Relaxed surfaces of GdBa15Sc15MgO40 (P1)

Miller indices refer to the conventional cell with roughly a = 11.9 Å, b = 8.0 Å, c = 11.7 Å, alpha = 90.0°, beta = 90.2°, gamma = 90.0°. A slab's termination, or an adsorbate's site, needn't be the most stable one. Unless it was free, the lattice is the bulk crystal's, which may come from another functional.

A (001) slab (15 Ba, 1 Gd, 1 Mg, 40 O and 15 Sc atoms, net moment 7 μB), relaxed in r2SCAN with the first 28 atoms held:
72
Lattice="7.9944 0 0 0.0017 11.8825 0 0 0 27.5857" pbc="T T F"
Ba 0.008 1.364 12.287
Sc 1.994 4.522 12.281
Sc 5.99 4.519 12.287
Ba 3.991 7.378 12.292
Ba 7.988 7.38 12.315
Sc 2.004 10.527 12.271
Sc 5.978 10.517 12.253
Ba 3.967 1.427 12.363
O 7.982 10.119 12.599
O 7.993 4.015 12.745
O 3.991 4.225 12.655
O 3.998 10.083 12.683
O 1.99 0.047 13.789
O 5.993 0.079 13.788
O 1.774 5.698 14.031
O 6.209 5.696 14.037
O 7.972 2.021 14.823
O 3.986 7.613 14.926
O 7.986 7.886 14.926
O 4.01 1.896 15.043
Gd 0.015 4.287 15.034
Mg 1.975 1.504 15.327
Sc 5.987 1.508 15.315
Ba 3.977 4.607 15.33
Ba 0.021 10.592 15.277
Ba 3.954 10.634 15.293
Sc 1.942 7.36 15.39
Sc 6.032 7.358 15.393
O 1.986 3.416 8.35
O 1.987 9.322 8.367
O 4.059 1.312 9.013
O 7.919 1.294 9.059
O 4.053 7.183 9.095
O 7.914 7.21 9.074
Sc 1.998 1.733 9.34
Ba 0.083 4.473 9.386
Ba 3.887 4.467 9.433
Sc 1.99 7.664 9.372
Ba 0.088 10.425 9.419
Ba 3.903 10.437 9.372
Sc 5.979 1.488 9.565
Sc 5.988 7.403 9.596
O 2.024 11.737 10.691
O 5.984 3.048 10.758
O 1.954 5.813 10.798
O 5.967 8.954 10.776
O 5.946 11.872 10.833
O 6.016 5.972 10.968
O 2.013 2.816 11.065
O 2.013 8.716 11.109
O 6.23 3.409 16.321
O 1.74 3.258 16.482
O 5.929 9.176 16.478
O 2.034 9.023 16.705
O 1.94 0.182 16.77
O 6.021 0.288 16.855
O 1.886 6.183 16.907
O 6.013 6.256 17.016
Sc 1.9 4.549 17.947
Sc 1.983 10.536 17.969
Ba 4.031 1.568 18.125
Ba 7.924 1.537 18.173
Sc 6.044 4.323 18.151
Ba 4.057 7.513 18.19
Sc 5.969 10.25 18.212
O 3.894 4.581 18.324
Ba 7.894 7.51 18.356
O 0.045 10.643 18.509
O 3.919 10.731 18.49
O 0.048 4.744 18.663
O 5.973 2.614 19.087
O 5.932 8.618 19.262

A (001) slab (15 Ba, 1 Gd, 1 Mg, 40 O and 15 Sc atoms, net moment 7 μB), relaxed in r2SCAN with the first 28 atoms held:
72
Lattice="7.9944 0 0 0.0017 11.8825 0 0 0 27.5942" pbc="T T F"
Sc 5.978 10.517 12.249
Ba 0.008 1.364 12.282
Sc 1.994 4.522 12.277
Sc 5.99 4.519 12.282
Ba 3.991 7.378 12.287
Ba 7.988 7.38 12.311
Sc 2.004 10.527 12.266
Ba 3.967 1.427 12.358
O 7.982 10.119 12.594
O 7.993 4.015 12.74
O 3.991 4.225 12.65
O 3.998 10.083 12.678
O 1.99 0.047 13.785
O 5.993 0.079 13.784
O 1.774 5.698 14.026
O 6.209 5.696 14.032
O 7.972 2.021 14.818
O 3.986 7.613 14.922
O 7.986 7.886 14.921
O 4.01 1.896 15.039
Gd 0.015 4.287 15.029
Mg 1.975 1.504 15.323
Sc 5.987 1.508 15.31
Ba 3.977 4.607 15.326
Ba 0.021 10.592 15.273
Ba 3.954 10.634 15.288
Sc 1.942 7.36 15.385
Sc 6.032 7.358 15.388
O 5.997 3.416 8.358
O 5.996 9.322 8.36
O 3.923 1.309 9.008
O 0.059 1.292 9.056
O 0.067 7.21 9.067
O 3.931 7.184 9.088
Sc 5.982 1.73 9.349
Ba 4.096 4.468 9.434
Ba 7.899 4.474 9.383
Sc 5.993 7.664 9.362
Ba 4.076 10.434 9.364
Ba 7.899 10.421 9.413
Sc 2.001 1.484 9.552
Sc 1.994 7.404 9.59
O 5.96 11.732 10.683
O 2 3.039 10.755
O 6.029 5.812 10.796
O 2.015 8.947 10.777
O 2.037 11.867 10.82
O 1.967 5.97 10.956
O 5.967 2.806 11.076
O 5.97 8.721 11.099
O 1.736 3.406 16.336
O 6.233 3.279 16.465
O 2.043 9.172 16.463
O 5.939 9.03 16.691
O 6.03 0.194 16.755
O 1.952 0.259 16.894
O 6.071 6.198 16.917
O 1.951 6.262 17.008
Sc 6.064 4.566 17.954
Sc 5.987 10.511 17.968
Ba 3.863 1.559 18.114
Sc 1.918 4.335 18.141
Ba 0.105 1.531 18.153
Ba 3.903 7.522 18.195
Sc 2 10.277 18.185
O 4.072 4.591 18.312
Ba 0.078 7.52 18.363
O 7.909 10.626 18.501
O 4.068 10.711 18.485
O 7.912 4.764 18.658
O 1.988 2.645 19.126
O 2.035 8.634 19.248

A (010) slab (30 Ba, 2 Gd, 2 Mg, 80 O and 30 Sc atoms, net moment 14 μB), relaxed in r2SCAN with the first 70 atoms held:
144
Lattice="11.7223 0 0 -0.0448 11.8824 0 0 0 29.8651" pbc="T T F"
O 4.678 1.174 11.925
Ba 7.33 1.576 11.939
O 10.503 1.802 11.931
O 1.099 4.043 11.937
Ba 4.395 4.308 11.94
Ba 10.209 4.54 11.937
O 7.058 4.756 11.936
O 4.774 7.01 11.933
Ba 7.307 7.528 11.936
O 10.626 7.906 11.943
O 0.974 9.908 11.924
O 6.971 10.737 11.937
Ba 1.461 1.339 11.966
Gd 1.194 7.643 11.962
Ba 4.28 10.31 11.963
Ba 10.157 10.555 11.953
O 0.195 6.228 13.719
O 2.608 8.605 13.695
Sc 10.175 1.392 13.947
Sc 4.253 1.508 13.938
Sc 7.398 4.366 13.941
Sc 1.56 4.571 13.888
O 3.132 5.704 13.897
O 8.759 6.039 13.911
Sc 10.163 7.398 13.939
Sc 4.211 7.467 13.867
O 5.776 8.912 13.917
Sc 7.338 10.316 13.939
Mg 1.475 10.427 13.922
O 3.016 11.698 13.908
O 11.654 11.878 13.936
O 8.665 0.126 13.965
O 2.772 2.817 13.97
O 5.875 2.939 13.953
O 8.912 3.12 13.971
O 8.826 9.02 13.951
O 4.665 1.12 15.943
Ba 1.474 1.296 15.9
Ba 7.306 1.552 15.931
O 10.584 1.838 15.942
O 1.096 4.317 15.932
Ba 4.341 4.337 15.927
Ba 10.183 4.541 15.935
O 6.997 4.856 15.934
O 4.527 7.196 15.931
Ba 1.488 7.323 15.923
Ba 7.252 7.545 15.933
O 10.534 7.696 15.935
Ba 4.256 10.277 15.894
Ba 10.231 10.493 15.912
O 6.926 10.712 15.931
O 1.191 10.033 15.956
O 8.662 0.127 17.903
Sc 10.155 1.402 17.922
Sc 4.266 1.542 17.926
O 2.766 2.811 17.896
O 5.859 2.951 17.912
O 8.899 3.115 17.898
Sc 7.394 4.372 17.926
Sc 10.166 7.4 17.935
O 5.778 8.901 17.946
O 8.828 9.021 17.919
Sc 7.334 10.313 17.927
Sc 1.46 10.423 17.933
O 11.651 11.846 17.939
Sc 1.56 4.573 17.978
O 3.14 5.698 17.96
O 8.761 6.038 17.959
Sc 4.22 7.464 17.994
O 2.978 11.679 17.959
Ba 7.242 1.393 7.93
O 10.488 1.769 7.912
Ba 10.149 4.379 7.876
Ba 4.515 4.497 7.942
Ba 4.421 10.363 7.944
Ba 10.288 10.354 7.949
O 4.719 1.055 7.974
Ba 1.326 1.539 7.995
O 7.013 4.893 8.002
O 4.642 7.147 7.986
Ba 1.381 7.381 7.986
Ba 7.216 7.473 7.996
O 10.536 7.698 7.969
O 1.108 9.954 8.022
O 6.967 10.684 7.957
O 0.889 4.15 8.162
O 5.865 2.952 9.844
O 8.604 0.169 9.876
Sc 10.131 1.404 9.894
Sc 4.273 1.53 9.899
O 2.732 2.76 9.858
O 8.951 3.141 9.861
Sc 7.418 4.374 9.926
O 3.233 5.627 9.87
O 8.754 6.053 9.947
Sc 10.186 7.392 9.921
O 5.783 8.915 9.915
O 8.894 9.063 9.885
Sc 7.36 10.313 9.925
Sc 1.483 10.418 9.935
O 3.039 11.627 9.906
O 11.673 11.876 9.872
Sc 1.572 4.569 10.007
Sc 4.227 7.449 9.979
O 0.3 6.322 10.15
O 2.574 8.556 10.122
O 0.205 6.244 18.111
O 2.594 8.59 18.177
O 4.642 1.318 19.947
O 10.416 1.677 19.95
O 1.087 4.156 19.927
O 4.764 7.115 19.939
O 0.894 9.9 19.86
Ba 7.307 1.516 20.029
Ba 4.444 4.37 20.021
Ba 10.187 4.465 20.005
O 7.13 4.591 19.974
Ba 7.3 7.462 20.005
Gd 1.197 7.671 20.019
O 10.577 7.774 19.967
Ba 4.317 10.423 20.038
Ba 10.139 10.481 19.996
O 7.008 10.601 19.959
Ba 1.408 1.434 20.051
O 2.569 8.819 21.568
Mg 1.527 10.626 21.732
O 3.086 0.004 21.824
Sc 1.614 4.754 21.771
O 3.091 5.95 21.757
O 0.133 6.216 21.835
Sc 4.129 7.681 21.756
Sc 10.075 1.182 21.898
Sc 4.151 1.698 21.886
O 2.717 3.017 21.87
Sc 7.508 4.166 21.925
O 8.68 5.914 21.868
Sc 10.074 7.247 21.863
O 8.869 8.884 21.876
Sc 7.399 10.146 21.889
O 8.493 11.874 21.949
O 11.645 11.869 21.918
O 9.015 2.97 21.956
O 5.741 8.937 22.03
O 5.872 2.947 22.057

A (100) slab (15 Ba, 1 Gd, 1 Mg, 40 O and 15 Sc atoms, net moment 7 μB), relaxed in r2SCAN with the first 30 atoms held:
72
Lattice="7.9944 0 0 -0.0076 11.7223 0 0 0 27.682" pbc="T T F"
O 7.977 0.979 11.769
O 4.015 1.199 11.895
Ba 3.952 4.263 12.138
Ba 0.02 4.285 12.171
Sc 1.994 7.344 12.177
Sc 5.982 7.344 12.175
Mg 1.981 1.482 12.289
Sc 5.993 1.469 12.284
Ba 0.006 10.163 12.416
Ba 3.965 10.239 12.354
O 3.986 6.933 12.574
O 7.987 6.976 12.598
O 6.017 2.987 13.541
O 1.966 3.023 13.559
O 1.988 11.66 13.739
O 5.991 11.66 13.707
O 2.019 8.626 13.87
O 5.957 8.626 13.871
O 4 4.627 14.864
O 7.976 4.638 14.917
Ba 3.958 1.437 15.04
Ba 0.025 1.421 15.082
Sc 2 10.136 15.136
Sc 5.975 10.119 15.146
Sc 1.995 4.214 15.251
Sc 5.983 4.23 15.286
Ba 3.985 7.269 15.296
Ba 7.988 7.29 15.32
O 7.978 10.463 15.546
O 3.994 10.547 15.582
O 1.93 8.435 8.157
O 1.822 0.344 8.589
O 6.17 0.427 8.694
O 7.967 4.645 8.763
O 3.98 4.41 8.896
Sc 1.98 10.116 9.133
Ba 3.938 1.474 9.173
Sc 1.928 4.356 9.333
Sc 6.008 10.338 9.272
Sc 6.028 4.352 9.399
Ba 0.074 7.341 9.406
Ba 3.869 7.378 9.391
O 4.034 10.316 9.501
Gd 0.077 1.153 9.557
O 7.967 10.42 9.762
O 1.784 2.804 10.47
O 6.184 2.798 10.537
O 1.975 5.852 10.65
O 5.974 8.71 10.73
O 5.986 5.774 10.752
O 2.03 8.831 10.943
O 5.985 2.635 16.474
O 1.996 2.658 16.471
O 2.005 5.852 16.594
O 5.971 5.798 16.702
O 5.97 8.797 16.72
O 2.003 8.908 16.94
Sc 1.997 7.243 17.98
O 0.001 1.016 18.124
O 3.982 1.029 18.171
Sc 5.987 1.724 18.27
Sc 1.994 1.765 18.268
Ba 4.035 4.496 18.332
Ba 7.942 4.494 18.272
Sc 5.98 7.522 18.273
Ba 4.033 10.105 18.267
Ba 7.941 10.092 18.253
O 0.065 7.165 18.518
O 3.912 7.162 18.559
O 1.982 3.34 19.245
O 6 3.277 19.284
O 5.992 9.158 19.356

A (-111) slab (30 Ba, 2 Gd, 2 Mg, 80 O and 30 Sc atoms, net moment 14 μB), relaxed in r2SCAN with the first 58 atoms held:
144
Lattice="14.1931 0 0 -4.5432 13.5807 0 0 0 27.3473" pbc="T T F"
Sc 12.121 1.27 12.087
Ba 3.919 4.827 12.138
O 1.515 6.484 12.131
Sc 9.843 8.108 12.141
Sc 5.063 1.265 12.218
Ba 1.572 1.394 12.188
O -0.808 2.98 12.195
Ba 11.015 4.551 12.214
Sc 7.557 4.732 12.24
Sc 2.773 7.997 12.249
Ba -0.715 8.148 12.192
O -3.026 9.77 12.233
Ba 1.66 11.549 12.165
Sc 5.374 11.602 12.198
O -0.654 13.281 12.203
Ba 8.712 1.224 12.301
Sc 0.47 4.644 12.3
Ba 6.374 7.977 12.326
Sc -1.766 11.438 12.312
Ba 8.814 11.365 12.315
O 8.797 6.256 12.398
O 6.668 13.025 12.431
O -0.992 5.675 13.345
O -3.176 12.482 13.407
O 4.311 2.633 13.645
O -0.506 10.737 13.642
O 3.839 12.07 13.57
O 1.693 3.92 13.67
O 6.033 4.941 13.682
O 4.039 7.186 13.668
O 1.988 9.296 13.677
O 6.33 10.431 13.704
O 6.389 0.808 13.808
O 11.219 1.945 13.867
O 8.364 3.542 13.856
O 9.056 8.694 13.961
Gd 6.193 3.035 14.914
Ba -0.724 2.994 15.041
O -0.705 8.06 14.976
Sc 7.571 9.676 15.045
O 1.66 1.278 15.052
Sc 2.804 2.861 15.106
Sc 9.803 2.921 15.076
O 11.117 4.584 15.114
Ba 8.743 6.211 15.145
Mg 5.322 6.332 15.122
Ba 1.75 6.377 15.067
Sc 0.518 9.591 15.108
Ba -2.954 9.775 15.083
Ba -0.574 13.153 15.066
Sc -1.779 6.236 15.182
Ba 4.17 9.518 15.196
O 8.903 11.376 15.163
Sc -4.025 13.036 15.213
Ba 6.524 12.972 15.156
Sc 3.071 13.24 15.154
O 6.603 7.859 15.255
O 8.929 1.068 15.375
O 10.749 7.414 8.318
O 6.146 11.107 8.308
O 12.885 0.513 8.373
O 8.453 1.402 8.767
O 3.989 4.756 8.828
O 6.361 7.922 8.877
O 1.811 11.708 8.889
O -0.312 8.377 9.002
O 1.721 1.4 9.125
Ba 4.136 9.914 9.111
Gd 6.741 13.005 9.248
Ba 6.41 2.997 9.325
O 10.808 4.494 9.344
Ba 8.71 6.498 9.261
Ba -0.905 2.897 9.422
Sc 2.827 3.084 9.435
Sc 11.89 6.228 9.392
Sc 5.155 6.395 9.43
Ba 1.445 6.492 9.45
Sc 7.29 9.867 9.431
Sc 3.032 13.304 9.415
Ba -2.926 9.623 9.458
Sc 0.696 9.973 9.464
Ba -0.74 13.229 9.502
Sc -4.346 13.274 9.475
Mg 9.724 2.806 9.563
O 8.468 11.59 9.655
O -0.615 5.414 10.151
O -2.832 12.203 10.235
O 4.359 12.426 10.546
O 10.989 1.711 10.557
O 4.211 2.304 10.621
O 8.709 8.792 10.647
O 1.681 3.915 10.691
O 6.31 5.385 10.677
O 4.023 7.35 10.669
O 2.011 9.24 10.733
O -0.547 10.78 10.683
O 6.423 0.639 10.765
O 8.374 3.468 10.896
O 6.002 10.123 10.937
O 11.258 7.059 11.122
O 13.666 0.362 11.186
O 10.922 7.246 16.026
O 13.2 0.548 16.203
O 4.503 2.512 16.307
O -0.248 10.961 16.421
O 6.271 4.972 16.453
O -0.51 5.52 16.517
O 2.115 4.077 16.585
O 3.919 11.971 16.571
O 6.15 0.014 16.741
O 4.069 6.881 16.684
O 1.78 8.876 16.654
O 6.41 10.371 16.659
O -2.831 12.409 16.714
O 9.012 3.48 16.835
O 8.692 8.887 17.072
Sc 7.663 4.464 17.776
Sc 0.687 4.723 17.815
Sc 10.229 7.76 17.816
Ba 6.604 7.886 17.805
Sc 5.224 11.241 17.838
Sc 5.341 1.544 17.88
Sc 2.939 7.896 17.903
O -2.803 9.548 17.867
Sc -1.644 11.09 17.868
Ba 8.93 11.297 17.895
Ba 8.886 1.155 18.149
O -0.328 3.104 18.131
Ba 4.132 4.465 18.132
Ba 11.314 4.501 18.074
O 8.645 6.17 18.098
Ba 1.736 11.242 18.114
O 6.398 12.857 18.087
Sc 12.393 0.847 18.193
Ba 1.476 1.205 18.206
O 4.105 9.529 18.447
O 6.668 2.883 18.541
O 10.972 2.119 18.646
O 1.791 6.345 18.603
Ba -0.651 8.067 18.846
O 3.815 1.766 18.948
O 11.549 6.844 19.013
O -0.377 10.683 19.246
O 9.229 13.515 19.155

A (101) slab (30 Ba, 2 Gd, 2 Mg, 80 O and 30 Sc atoms, net moment 14 μB), relaxed in r2SCAN with the first 69 atoms held:
144
Lattice="7.9944 0 0 -0.0059 16.7229 0 0 0 32.3735" pbc="T T F"
O 7.991 1.862 12.198
Gd 0.014 3.66 13.64
Ba 3.975 4.096 13.627
Ba 3.977 8.226 13.552
Ba 7.985 8.283 13.568
O 1.948 6.403 13.653
O 6.012 6.414 13.657
O 2.003 10.298 13.657
O 5.961 10.279 13.657
Ba 3.98 12.29 13.699
Ba 7.983 12.289 13.731
O 2.013 14.259 13.66
O 5.951 14.258 13.661
Ba 0.001 16.373 13.729
Ba 3.959 16.471 13.74
O 7.97 1.896 15.077
O 4.008 1.962 15.322
O 1.746 3.973 15.322
O 6.222 3.972 15.314
Sc 1.994 14.422 15.624
Sc 5.969 14.403 15.619
Sc 1.917 5.909 15.662
Sc 6.044 5.919 15.668
O 3.981 6.325 15.696
O 7.977 6.63 15.738
Sc 5.975 10.35 15.747
Sc 1.99 10.355 15.744
O 1.982 16.487 15.724
O 5.985 16.509 15.701
Mg 1.973 1.881 15.8
Sc 5.985 1.875 15.789
O 3.983 9.726 15.805
O 7.979 9.838 15.775
O 2.018 12.306 15.943
O 5.945 12.302 15.932
O 7.973 14.361 16.144
O 3.989 14.394 16.229
Ba 0.013 3.937 17.71
Ba 3.944 3.945 17.671
Ba 0.012 16.576 17.723
Ba 3.945 16.617 17.705
O 1.958 2.062 17.789
O 6.01 2.05 17.751
O 1.966 5.984 17.789
O 5.995 5.994 17.786
Ba 3.982 12.191 17.846
Ba 3.981 7.994 17.878
Ba 7.979 8.044 17.902
O 1.958 10.125 17.888
O 6.006 10.128 17.891
Ba 7.978 12.209 17.862
O 7.977 14.4 19.369
O 3.977 14.205 19.561
O 2.014 16.449 19.696
O 5.94 16.45 19.69
Sc 1.987 1.698 19.827
O 3.993 2.265 19.847
Sc 1.985 10.146 19.841
Sc 5.981 10.149 19.847
Sc 5.975 1.685 19.862
O 7.968 2.234 19.893
O 3.979 5.514 19.875
O 7.979 5.527 19.922
Sc 1.986 6.085 19.888
Sc 5.974 6.086 19.886
O 1.998 8.054 20.033
O 5.966 8.055 20.038
Sc 1.933 14.35 20.069
Sc 6.023 14.35 20.072
O 2.159 5.893 9.354
Ba 3.986 12.323 9.385
Ba 7.984 12.381 9.414
O 6.119 1.981 9.517
O 1.97 10.443 9.457
O 6.017 10.683 9.474
O 1.967 14.512 9.482
O 6.008 14.507 9.48
O 1.903 1.996 9.56
Ba 3.767 8.085 9.576
Ba 0.054 8.437 9.61
Ba 7.962 16.394 9.584
Ba 3.82 3.916 9.729
Ba 0.113 3.984 9.697
Ba 3.994 16.372 9.652
O 7.906 6.239 11.029
O 5.881 8.219 11.204
O 4.061 5.973 11.317
Sc 6.02 1.912 11.441
O 2.029 8.242 11.386
Sc 1.963 1.857 11.494
Sc 2.005 10.22 11.538
Sc 5.938 10.193 11.474
O 7.979 10.644 11.528
O 3.972 10.809 11.515
O 3.985 14.007 11.502
Sc 1.985 14.521 11.544
Sc 1.93 6.089 11.567
O 7.982 13.938 11.554
Sc 5.983 14.53 11.551
O 1.984 16.507 11.644
O 5.987 16.52 11.627
O 3.987 1.96 11.837
Sc 6.035 6.098 11.775
O 1.764 3.96 11.86
O 6.243 3.98 11.877
O 1.787 12.233 20.137
O 3.982 10.185 20.236
O 6.179 12.232 20.176
O 7.984 10.118 20.469
Ba 3.98 12.301 21.917
O 2.009 1.821 22.023
O 5.958 1.795 22.019
Ba 3.981 3.856 22.004
O 2.07 5.824 21.971
O 5.884 5.86 21.993
Ba 7.981 7.863 22.02
Ba 3.978 7.967 21.985
Gd 7.954 11.85 21.99
O 1.925 14.606 22.025
O 6.021 14.64 22.027
Ba 7.989 3.846 22.111
Ba 3.963 16.485 22.075
Ba 7.988 16.562 22.15
O 7.85 10.034 23.312
O 4.064 10.167 23.438
O 1.758 12.001 23.429
O 6.179 12.087 23.495
Sc 1.869 6.014 23.95
O 2.106 8.016 23.865
Mg 2.031 10.006 23.851
Sc 1.912 13.918 23.9
Sc 6.028 13.988 23.913
Sc 5.923 2.072 24.046
O 7.978 5.886 24.015
Sc 6.1 5.967 23.97
O 5.821 8.001 24.023
O 7.982 1.649 24.148
Sc 2.051 2.093 24.051
O 2.275 4.009 24.117
O 5.704 3.989 24.114
Sc 5.919 10.001 24.054
O 3.961 14.281 24.099
O 3.985 1.379 24.179
O 7.982 14.527 24.199

A (10-1) slab (30 Ba, 2 Gd, 2 Mg, 80 O and 30 Sc atoms, net moment 14 μB), relaxed in r2SCAN with the first 72 atoms held:
144
Lattice="7.9944 0 0 0.0093 16.66 0 0 0 32.5078" pbc="T T F"
O 7.996 8.316 12.155
Sc 2.006 12.598 12.431
Sc 5.994 12.562 12.418
O 0.006 3.569 12.491
Sc 5.998 4.249 12.52
Sc 2.002 4.255 12.518
O 1.975 6.208 12.469
O 6.023 6.205 12.473
O 4.017 0.446 12.633
O 7.979 0.69 12.564
O 3.998 3.781 12.575
O 2.02 10.441 12.585
O 5.978 10.441 12.566
Mg 1.992 16.627 12.559
Sc 6.004 16.638 12.553
Sc 2.007 8.355 12.671
Sc 5.992 8.351 12.665
O 1.977 14.64 12.767
O 6.028 14.678 12.755
O 7.987 12.539 12.968
O 4.011 12.585 12.997
Gd 0.023 2.151 14.309
Ba 3.999 6.277 14.535
O 1.755 0.473 14.644
O 6.231 0.481 14.644
O 1.782 3.86 14.589
O 6.217 3.854 14.591
Ba 7.995 6.262 14.553
O 2.035 8.182 14.624
O 5.962 8.193 14.62
Ba 0.005 10.394 14.577
Ba 3.997 10.425 14.578
Ba 0.032 14.745 14.641
Ba 3.963 14.784 14.648
Ba 3.984 2.17 14.745
O 3.998 12.602 16.247
O 7.998 12.555 16.261
O 2.03 10.491 16.546
O 5.968 10.49 16.545
Sc 1.926 0.16 16.585
Sc 6.053 0.154 16.595
O 3.994 4.59 16.572
Sc 1.95 4.084 16.724
Sc 6.04 4.081 16.724
O 4.006 7.924 16.716
O 7.989 8.009 16.682
Sc 2.011 8.53 16.736
Sc 5.986 8.534 16.716
O 1.985 14.694 16.688
O 6.014 14.697 16.699
O 7.994 4.785 16.765
Sc 2.005 12.597 16.818
Sc 5.993 12.599 16.819
O 3.991 0.131 17.001
O 1.957 2.175 17.051
O 6.021 2.171 17.062
O 7.987 0.094 17.306
Ba 0.018 10.451 18.661
Ba 4 14.632 18.699
Ba 7.997 14.608 18.75
O 2.031 4.485 18.818
O 5.957 4.492 18.819
O 1.999 8.457 18.802
O 6.002 8.481 18.823
Ba 3.976 10.442 18.759
O 2.016 12.478 18.789
O 5.984 12.473 18.79
Ba 3.987 2.3 18.872
Ba 7.995 2.286 18.93
Ba 0.028 6.46 18.918
Ba 3.962 6.479 18.959
O 3.992 0.069 20.403
O 2.273 2.215 8.31
O 5.713 2.215 8.315
O 3.999 12.677 8.293
O 7.999 12.756 8.298
O 4.014 16.275 8.269
O 7.992 16.511 8.265
Sc 2.053 0.28 8.379
Sc 5.938 0.288 8.377
O 7.994 4.149 8.394
O 2.17 6.227 8.445
Sc 2.027 8.233 8.359
Sc 5.972 8.236 8.367
Sc 1.881 4.19 8.459
Sc 6.112 4.188 8.471
O 5.832 6.229 8.461
Sc 2.001 12.214 8.456
Sc 6 12.221 8.463
O 1.972 10.267 8.641
O 6.028 10.271 8.655
O 0.004 8.2 8.914
O 3.999 8.326 8.961
Ba 0.018 2.031 10.275
O 2.003 0.017 10.377
O 5.992 0.039 10.414
Ba 3.975 2.033 10.442
O 2.08 4.076 10.433
O 5.917 4.067 10.44
Ba 7.997 6.122 10.436
O 2.003 12.661 10.43
O 5.998 12.672 10.433
Ba 0.033 14.709 10.358
Ba 3.971 14.714 10.443
Ba 3.998 6.158 10.489
Ba 0.009 10.462 10.521
Ba 3.994 10.483 10.509
O 4 8.284 12.116
O 7.99 0.128 20.639
Sc 5.993 4.358 20.771
O 0.041 9.009 20.846
O 6.016 14.671 20.758
O 2.029 2.199 20.911
Mg 2.006 8.445 20.855
O 7.95 11.986 20.873
O 3.982 12.126 20.923
Sc 1.985 12.639 20.913
Sc 5.978 12.684 20.907
O 1.971 14.614 20.939
Sc 1.995 4.364 20.984
Sc 6.016 8.45 20.971
O 4.011 8.809 21.014
Sc 2.014 0.076 21.077
Sc 5.974 0.124 21.11
O 5.957 2.258 21.09
O 1.971 6.475 21.062
O 7.934 4.342 21.259
O 4.061 4.422 21.307
O 6.038 6.479 21.324
Gd 0.152 10.395 22.615
Ba 0.157 2.209 22.782
Ba 3.839 2.245 22.833
Ba 3.784 6.531 22.794
Ba 0.215 6.555 22.863
O 6.249 9.23 22.89
O 1.789 12.197 22.896
O 5.995 12.771 22.948
Ba 7.928 14.527 22.884
Ba 4.071 14.645 22.861
O 2.091 0.154 23.011
O 1.778 8.874 22.968
O 5.905 16.553 23.031
Ba 3.972 10.569 23.064
O 1.987 4.309 23.166
